Relaxed point defects in CaSc2O4 (Pnma)

Each is one defect in a periodic cell, named by the atoms that it adds and removes. Nearby atoms may have rearranged, and its site needn't be the most stable one. Unless it was free, the lattice is the bulk crystal's, which may come from another functional.

Ca in place of one Sc atom (Ca33O128Sc63, charge -1), relaxed in r2SCAN:
224
Lattice="-9.4398 0 11.0948 -9.4398 0 -11.0948 -9.4398 -12.5503 0" pbc="T T T"
O -14.907 -7.056 -10.255
Sc -10.196 -0.778 -9.912
Sc -13.492 -5.488 -9.849
Ca -16.56 -8.619 -9.408
O -12.197 -3.922 -9.187
O -19.111 -11.766 -8.763
O -9.656 -2.361 -8.707
O -14.301 -8.603 -7.939
O -14.356 -5.484 -7.944
O -16.824 -10.044 -7.555
O -7.384 -0.938 -7.555
O -16.908 -7.028 -7.465
Ca -21.199 -11.765 -7.228
Ca -11.847 -5.487 -7.245
Ca -11.847 -2.353 -7.238
Sc -14.91 -10.177 -6.762
Sc -18.216 -8.632 -6.807
Sc -8.778 -2.348 -6.807
Ca -18.075 -11.766 -6.744
Sc -14.914 -7.053 -6.736
Sc -14.917 -3.919 -6.731
O -10.193 -3.941 -6.387
O -19.679 -10.104 -6.348
O -10.24 -0.876 -6.348
O -12.98 -10.198 -5.808
O -12.981 -7.052 -5.805
O -12.989 -3.919 -5.81
O -13.002 -0.779 -5.81
O -15.369 -11.766 -5.32
O -15.316 -8.622 -5.284
O -15.326 -5.488 -5.281
O -15.333 -2.354 -5.283
O -18.102 -8.624 -4.698
O -18.118 -5.488 -4.703
O -8.678 -5.494 -4.703
O -8.665 -2.358 -4.698
O -18.144 -11.766 -4.514
Sc -22.844 -11.765 -4.364
Sc -13.415 -11.765 -4.377
Sc -13.401 -8.629 -4.364
Sc -13.398 -5.489 -4.36
Sc -13.399 -2.349 -4.358
Sc -19.54 -10.203 -4.294
Sc -19.537 -7.07 -4.301
Sc -10.103 -7.056 -4.302
Sc -10.099 -3.914 -4.301
Sc -10.101 -0.777 -4.294
Ca -16.464 -7.062 -3.853
Ca -7.026 -3.921 -3.853
Ca -16.469 -10.196 -3.839
Ca -16.468 -3.921 -3.85
Ca -7.031 -0.786 -3.839
O -20.863 -11.765 -3.625
O -20.847 -8.618 -3.619
O -11.402 -8.627 -3.633
O -11.399 -5.49 -3.632
O -11.409 -2.364 -3.619
O -23.405 -10.196 -3.152
O -13.964 -10.202 -3.154
O -13.958 -3.922 -3.15
O -13.965 -0.785 -3.151
O -4.525 -0.779 -3.154
O -13.951 -7.061 -3.148
O -18.712 -10.172 -2.351
O -18.672 -7.058 -2.394
O -9.23 -7.059 -2.403
O -18.671 -3.924 -2.403
O -9.233 -3.925 -2.395
O -9.274 -0.809 -2.352
O -25.562 -11.765 -1.919
O -16.128 -11.765 -1.902
O -16.121 -8.63 -1.909
O -16.12 -5.493 -1.915
O -6.68 -5.489 -1.915
O -16.123 -2.356 -1.916
O -6.683 -2.351 -1.909
Ca -21.182 -10.196 -1.696
Ca -11.75 -10.198 -1.7
Ca -21.182 -7.061 -1.7
Ca -11.747 -7.06 -1.7
Ca -11.744 -3.921 -1.7
Ca -11.744 -0.786 -1.697
Ca -2.312 -0.783 -1.701
Sc -18.136 -11.766 -1.195
Sc -24.265 -10.196 -1.247
Sc -14.825 -10.199 -1.241
Sc -18.121 -8.624 -1.174
Sc -8.683 -8.63 -1.19
Sc -14.823 -7.062 -1.248
Sc -18.12 -5.489 -1.188
Sc -8.68 -5.493 -1.188
Sc -14.824 -3.924 -1.25
Sc -5.385 -3.92 -1.248
Sc -18.125 -2.352 -1.192
Sc -8.684 -2.358 -1.176
Sc -14.826 -0.784 -1.248
Sc -5.386 -0.78 -1.242
O -22.844 -11.766 -0.846
O -13.408 -11.766 -0.838
O -22.84 -8.627 -0.847
O -13.404 -8.632 -0.843
O -13.401 -5.493 -0.844
O -13.402 -2.355 -0.848
O -3.966 -2.35 -0.844
O -20.055 -11.766 -0.253
O -10.616 -11.766 -0.296
O -10.61 -8.621 -0.28
O -20.049 -5.492 -0.27
O -10.609 -5.49 -0.27
O -20.052 -2.36 -0.281
O -10.616 -2.361 -0.25
O -20.054 -8.621 -0.25
O -8.264 -10.195 0.247
O -17.705 -0.787 0.246
O -17.708 -10.198 0.275
O -17.705 -7.055 0.272
O -8.268 -7.055 0.258
O -17.708 -3.926 0.257
O -8.266 -3.927 0.271
O -8.269 -0.784 0.274
O -24.346 -10.193 0.841
O -14.914 -10.195 0.843
O -14.914 -7.06 0.84
O -14.908 -3.925 0.839
O -5.475 -3.921 0.84
O -14.907 -0.788 0.841
O -5.475 -0.786 0.843
Sc -22.934 -11.767 1.244
Sc -19.634 -10.197 1.191
Sc -10.195 -10.204 1.183
Sc -22.918 -8.626 1.244
Sc -13.489 -8.63 1.248
Sc -19.635 -7.055 1.189
Sc -10.197 -7.061 1.182
Sc -13.491 -5.493 1.246
Sc -19.639 -3.919 1.181
Sc -10.196 -3.926 1.189
Sc -13.48 -2.356 1.242
Sc -4.051 -2.352 1.247
Sc -10.195 -0.785 1.191
Sc -13.487 -11.766 1.26
Ca -26.027 -11.766 1.699
Ca -16.568 -11.767 1.694
Ca -16.566 -8.63 1.702
Ca -16.57 -5.491 1.701
Ca -7.13 -5.49 1.701
Ca -16.561 -2.363 1.686
Ca -7.128 -2.352 1.702
O -21.63 -10.199 1.913
O -12.198 -10.195 1.91
O -21.628 -7.05 1.91
O -12.196 -7.059 1.908
O -12.189 -3.931 1.909
O -12.191 -0.784 1.913
O -2.76 -0.787 1.909
O -19.083 -11.766 2.403
O -19.083 -8.626 2.401
O -9.655 -8.62 2.389
O -19.084 -5.488 2.396
O -9.644 -5.492 2.397
O -9.644 -2.355 2.401
O -23.791 -11.766 3.146
O -14.376 -11.766 3.143
O -14.366 -8.627 3.147
O -4.927 -2.353 3.148
O -14.356 -5.496 3.151
O -14.302 -2.378 3.156
O -16.916 -10.197 3.633
O -16.912 -7.066 3.632
O -16.909 -3.953 3.63
O -7.473 -3.915 3.632
O -7.477 -0.785 3.633
Ca -21.288 -11.766 3.848
Ca -21.29 -8.624 3.849
Ca -11.847 -5.493 3.85
Ca -11.852 -2.358 3.85
Ca -11.845 -8.627 3.857
Sc -18.209 -11.766 4.301
Sc -18.211 -8.627 4.3
Sc -18.212 -5.488 4.3
Sc -8.772 -5.491 4.301
Sc -8.773 -2.354 4.301
Sc -14.91 -0.805 4.333
Sc -14.911 -10.2 4.358
Sc -14.915 -7.062 4.362
Sc -14.915 -3.927 4.36
Sc -5.471 -0.781 4.359
O -19.633 -10.197 4.703
O -19.635 -7.063 4.705
O -10.191 -7.039 4.708
O -10.196 -3.918 4.706
O -10.194 -0.784 4.703
O -13.001 -10.202 5.284
O -12.987 -7.062 5.284
O -12.982 -3.93 5.29
O -12.981 -0.784 5.288
O -15.341 -11.766 5.808
O -15.331 -8.627 5.811
O -15.326 -5.494 5.814
O -15.318 -2.36 5.811
O -18.128 -11.766 6.389
O -18.123 -8.63 6.388
O -8.685 -2.352 6.389
Sc -13.396 -8.632 6.735
Sc -13.398 -5.493 6.735
Sc -13.404 -2.352 6.732
Sc -19.55 -10.197 6.79
Sc -10.105 -3.927 6.793
Sc -10.112 -0.785 6.791
Ca -16.47 -10.197 7.242
Ca -16.467 -7.061 7.245
Ca -7.032 -0.784 7.242
O -20.853 -11.765 7.455
O -11.4 -5.493 7.463
O -11.403 -2.354 7.463
O -13.957 -7.06 7.944
O -13.952 -3.922 7.947
O -18.673 -10.196 8.686
O -9.234 -0.785 8.686
O -16.121 -8.625 9.179
Ca -11.749 -3.922 9.395
Sc -14.821 -7.059 9.845
Sc -18.125 -11.766 9.9
O -13.402 -5.489 10.251
